Relaxed surfaces of Nb5Ge3B (P63/mcm)

Miller indices refer to the conventional cell with roughly a = 7.7 Å, c = 5.3 Å. A slab's termination, or an adsorbate's site, needn't be the most stable one. Unless it was free, the lattice is the bulk crystal's, which may come from another functional.

A (10-10) slab (4 B, 12 Ge and 20 Nb atoms), relaxed in r2SCAN:
36
Lattice="5.3248 0 0 0 7.7432 0 0 0 26.8602" pbc="T T F"
Ge 1.331 2.291 7.348
Ge 3.994 5.453 7.348
Nb 0 0 7.9
Nb 2.662 0 7.9
Nb 3.994 2.944 8.425
Nb 1.331 4.8 8.425
Ge 3.994 0.784 10.073
Nb 1.331 1.978 10.091
B 0 3.872 10.05
B 2.662 3.872 10.05
Nb 3.994 5.765 10.091
Ge 1.331 6.959 10.073
Nb 3.994 2.926 11.7
Nb 1.331 4.818 11.7
Nb 0 0 12.308
Nb 2.662 0 12.308
Ge 1.331 2.323 12.771
Ge 3.994 5.42 12.771
Ge 3.994 1.548 14.09
Ge 1.331 6.195 14.09
Nb 0 3.872 14.553
Nb 2.662 3.872 14.553
Nb 1.331 0.946 15.16
Nb 3.994 6.797 15.16
B 0 0 16.81
B 2.662 0 16.81
Nb 3.994 1.894 16.769
Ge 1.331 3.088 16.787
Ge 3.994 4.655 16.787
Nb 1.331 5.85 16.769
Nb 1.331 0.928 18.435
Nb 3.994 6.815 18.435
Nb 0 3.872 18.96
Nb 2.662 3.872 18.96
Ge 3.994 1.581 19.512
Ge 1.331 6.162 19.512

A (0001) slab (8 B, 24 Ge and 40 Nb atoms), relaxed in r2SCAN:
72
Lattice="7.7432 0 0 0 13.4116 0 0 0 25.4296" pbc="T T F"
Nb 3.859 2.27 7.52
Nb 3.859 11.142 7.52
B 3.334 6.706 8.184
Ge 4.682 0 8.421
Ge 1.433 2.548 8.436
Ge 1.433 10.864 8.436
Ge 5.543 3.997 8.538
Ge 5.543 9.414 8.538
Ge 0.998 6.706 8.687
Nb 5.573 6.706 8.833
Nb 2.989 4.711 8.929
Nb 2.989 8.701 8.929
Nb 1.937 0 8.993
Nb 6.759 1.606 8.999
Nb 6.759 11.806 8.999
Nb 0.09 4.431 9.836
Nb 0.09 8.981 9.836
B 3.732 6.706 9.955
Nb 3.88 2.16 10.083
Nb 3.88 11.252 10.083
B 7.737 0 10.162
Ge 6.993 6.706 11.178
Nb 0.938 1.649 11.43
Ge 6.176 2.732 11.383
Ge 2.318 3.968 11.428
Nb 4.801 5.091 11.355
Nb 1.984 6.706 11.399
Nb 4.801 8.321 11.355
Ge 2.318 9.444 11.428
Ge 6.176 10.679 11.383
Nb 0.938 11.763 11.43
Ge 3.1 0 11.482
Nb 5.813 0 11.455
Nb 7.727 4.503 12.6
Nb 7.727 8.909 12.6
B 7.726 0 12.719
B 3.889 6.706 12.71
Nb 3.887 2.203 12.83
Nb 3.887 11.209 12.83
Ge 0.772 6.706 13.947
Nb 1.887 0 14.03
Ge 1.554 2.738 14.002
Ge 5.439 3.974 14.046
Nb 2.933 5.057 14
Nb 5.802 6.706 13.974
Nb 2.933 8.355 14
Ge 5.439 9.438 14.046
Ge 1.554 10.673 14.002
Nb 6.814 1.615 14.075
Nb 6.814 11.797 14.075
Ge 4.621 0 14.251
Nb 7.734 4.546 15.347
B 3.878 6.706 15.267
Nb 7.734 8.866 15.347
B 0.14 0 15.474
Nb 3.782 2.275 15.593
Nb 3.782 11.137 15.593
Nb 4.856 5.1 16.43
Nb 1.935 6.706 16.436
Nb 4.856 8.311 16.43
Nb 0.882 1.995 16.501
Nb 0.882 11.417 16.501
Nb 6.042 0 16.596
Ge 2.874 0 16.743
Ge 6.072 2.709 16.891
Ge 6.072 10.703 16.891
Ge 2.439 4.158 16.994
Ge 6.933 6.706 17.008
Ge 2.439 9.254 16.994
B 0.537 0 17.245
Nb 0.012 4.436 17.91
Nb 0.012 8.976 17.91

A (11-20) slab (6 B, 18 Ge and 30 Nb atoms), relaxed in r2SCAN:
54
Lattice="5.3248 0 0 0 13.4116 0 0 0 26.305" pbc="T T F"
Nb 3.994 0 7.689
Ge 3.994 2.625 7.693
Ge 3.994 10.787 7.693
Nb 1.331 1.725 8.412
Nb 1.331 11.687 8.412
Ge 3.994 6.706 8.562
B 0.119 0 9.299
B 2.543 0 9.299
Nb 2.664 4.402 9.263
Nb 5.323 4.402 9.263
Nb 2.664 9.009 9.263
Nb 5.323 9.009 9.263
Ge 1.331 6.706 9.726
Nb 3.994 1.618 10.261
Nb 3.994 11.794 10.261
Ge 1.331 2.692 10.846
Ge 1.331 10.72 10.846
Nb 1.331 0 11.206
Nb 3.994 6.706 11.295
Ge 3.994 4.045 11.593
Ge 3.994 9.367 11.593
Nb 1.331 5.093 12.165
Nb 1.331 8.319 12.165
Ge 3.994 0 12.376
Nb 0 2.25 13.153
Nb 2.662 2.25 13.153
B 0 6.706 13.153
B 2.662 6.706 13.153
Nb 0 11.162 13.153
Nb 2.662 11.162 13.153
Ge 1.331 0 13.929
Nb 3.994 5.093 14.14
Nb 3.994 8.319 14.14
Ge 1.331 4.045 14.712
Ge 1.331 9.367 14.712
Nb 1.331 6.706 15.01
Nb 3.994 0 15.099
Ge 3.994 2.692 15.459
Ge 3.994 10.72 15.459
Nb 1.331 1.618 16.044
Nb 1.331 11.794 16.044
Ge 3.994 6.706 16.579
B 2.781 0 17.006
B 5.206 0 17.006
Nb 0.002 4.402 17.042
Nb 2.661 4.402 17.042
Nb 0.002 9.009 17.042
Nb 2.661 9.009 17.042
Ge 1.331 6.706 17.743
Nb 3.994 1.725 17.893
Nb 3.994 11.687 17.893
Nb 1.331 0 18.616
Ge 1.331 2.625 18.612
Ge 1.331 10.787 18.612

A (21-30) slab (10 B, 30 Ge and 50 Nb atoms), relaxed in r2SCAN:
90
Lattice="5.3248 0 0 0 20.4866 0 0 0 28.9809" pbc="T T F"
Ge 3.994 16.988 7.404
Nb 3.994 14.384 7.885
Nb 1.331 16.183 8.281
Ge 3.994 11.799 8.382
Nb 0.012 19.007 8.658
Nb 2.65 19.007 8.658
Ge 1.331 0.856 8.838
Nb 1.331 12.805 8.922
B 0.119 14.656 9.478
B 2.543 14.656 9.478
Ge 3.994 3.774 9.853
Ge 3.994 7.94 9.976
Nb 3.994 1.094 10.078
Nb 3.994 16.397 10.13
Nb 0 10.331 10.251
Nb 2.662 10.331 10.251
Ge 1.331 17.573 10.495
Nb 1.331 2.862 10.66
Nb 3.994 13.252 10.723
Ge 3.994 19.011 10.962
Nb 2.673 5.781 11.06
Nb 5.314 5.781 11.06
Ge 1.331 8.144 11.127
Nb 1.331 20.153 11.344
Nb 1.331 15.011 11.358
Ge 1.331 12.304 11.504
B 2.671 1.465 11.905
B 5.317 1.465 11.905
Nb 3.994 3.263 12.543
Ge 3.994 11.111 12.479
Ge 3.994 15.207 12.536
Nb 3.994 8.44 12.662
Nb 2.664 17.55 12.834
Nb 5.323 17.55 12.834
Ge 1.331 4.379 12.908
Nb 3.994 0.033 13.168
Nb 1.331 10.182 13.233
Ge 3.994 5.882 13.421
Nb 0 13.149 13.704
Nb 2.662 13.149 13.704
Nb 1.331 1.819 13.755
Nb 1.331 7.003 13.802
Ge 1.331 15.505 14.038
Ge 1.331 19.604 13.982
B 0 8.78 14.49
B 2.662 8.78 14.49
Ge 3.994 2.055 14.943
Ge 3.994 18.443 14.999
Nb 3.994 10.557 15.179
Nb 3.994 15.741 15.226
Nb 0 4.411 15.276
Nb 2.663 4.411 15.276
Ge 1.331 11.678 15.56
Nb 3.994 7.378 15.748
Nb 1.331 17.527 15.813
Nb 0.002 0.01 16.147
Nb 2.661 0.01 16.147
Ge 3.994 13.181 16.073
Nb 1.331 9.12 16.319
Ge 1.331 2.353 16.445
Nb 1.331 14.297 16.438
Ge 1.331 6.449 16.502
B 0.008 16.095 17.076
B 2.654 16.095 17.076
Ge 3.994 5.256 17.477
Nb 3.994 2.549 17.622
Nb 3.994 17.894 17.637
Ge 3.994 9.416 17.854
Nb 0.011 11.779 17.92
Nb 2.651 11.779 17.92
Ge 1.331 19.036 18.019
Nb 1.331 4.308 18.258
Nb 3.994 14.698 18.321
Ge 3.994 20.473 18.486
Nb 0 7.229 18.73
Nb 2.662 7.229 18.73
Nb 1.331 1.163 18.851
Nb 1.331 16.466 18.903
Ge 1.331 9.62 19.004
Ge 1.331 13.785 19.128
B 2.781 2.904 19.503
B 5.206 2.904 19.503
Nb 3.994 4.755 20.059
Ge 3.994 16.704 20.143
Nb 2.674 19.04 20.323
Nb 5.313 19.04 20.323
Ge 1.331 5.761 20.599
Nb 3.994 1.377 20.7
Nb 1.331 3.176 21.096
Ge 1.331 0.572 21.577

A (11-22) slab (10 B, 30 Ge and 50 Nb atoms), relaxed in r2SCAN:
90
Lattice="9.3974 0 0 0 13.4116 0 0 0 24.8776" pbc="T T F"
Ge 6.311 0 7.485
Ge 5.613 4.045 7.693
Ge 5.613 9.367 7.693
B 3.173 0 7.788
Nb 1.626 1.605 7.889
Nb 1.626 11.807 7.889
Nb 7.569 2.274 8.034
Ge 0.291 4 7.981
B 7.681 6.706 8.011
Ge 0.291 9.412 7.981
Nb 7.569 11.138 8.034
Nb 2.971 4.367 8.08
Nb 2.971 9.044 8.08
Nb 0.499 6.706 8.298
Nb 5.534 6.706 8.278
Ge 9.006 0 8.412
Nb 4.527 1.656 8.713
Nb 4.527 11.756 8.713
Ge 3.042 6.706 9.333
Nb 7.724 5.05 9.598
Nb 7.724 8.362 9.598
Ge 2.525 2.708 10.128
Ge 2.525 10.704 10.128
Nb 2.248 0 10.187
Nb 9.217 2.215 10.162
Nb 4.495 4.515 10.222
Nb 4.495 8.897 10.222
Nb 9.217 11.196 10.162
B 4.548 0 10.274
Nb 6.896 0 10.268
B 9.211 6.706 10.335
Ge 6.534 2.706 10.435
Ge 6.534 10.706 10.435
Nb 1.393 5.072 10.837
Nb 1.393 8.34 10.837
Ge 5.972 6.706 10.946
Ge 9.35 0 11.701
Nb 4.516 1.633 11.907
Nb 4.516 11.779 11.907
Ge 8.688 4.021 12.171
Ge 8.688 9.391 12.171
B 6.034 0 12.439
Nb 1.336 2.247 12.439
Nb 6.034 4.449 12.439
B 1.336 6.706 12.439
Nb 3.651 6.706 12.444
Nb 8.418 6.706 12.433
Nb 6.034 8.963 12.439
Nb 1.336 11.165 12.439
Ge 3.38 4.021 12.706
Ge 3.38 9.391 12.706
Nb 7.552 1.633 12.97
Nb 7.552 11.779 12.97
Ge 2.718 0 13.176
Ge 6.097 6.706 13.932
Nb 1.278 5.072 14.041
Nb 1.278 8.34 14.041
Ge 5.535 2.706 14.443
Ge 5.535 10.706 14.443
B 2.858 6.706 14.543
Nb 5.173 0 14.61
B 7.521 0 14.604
Nb 0.423 0 14.69
Nb 2.852 2.215 14.716
Ge 0.146 2.708 14.749
Nb 7.574 4.515 14.656
Nb 7.574 8.897 14.656
Ge 0.146 10.704 14.749
Nb 2.852 11.196 14.716
Nb 4.344 5.05 15.28
Nb 4.344 8.362 15.28
Ge 9.027 6.706 15.544
Nb 7.542 1.656 16.165
Nb 7.542 11.756 16.165
Ge 3.063 0 16.466
Nb 2.172 6.706 16.58
Nb 6.535 6.706 16.599
Nb 4.5 2.274 16.843
Nb 9.098 4.367 16.798
Nb 9.098 9.044 16.798
Nb 4.5 11.138 16.843
Ge 2.38 4 16.897
B 4.388 6.706 16.866
Ge 2.38 9.412 16.897
Nb 1.045 1.605 16.989
Nb 1.045 11.807 16.989
B 8.896 0 17.09
Ge 6.456 4.045 17.185
Ge 6.456 9.367 17.185
Ge 5.758 0 17.393
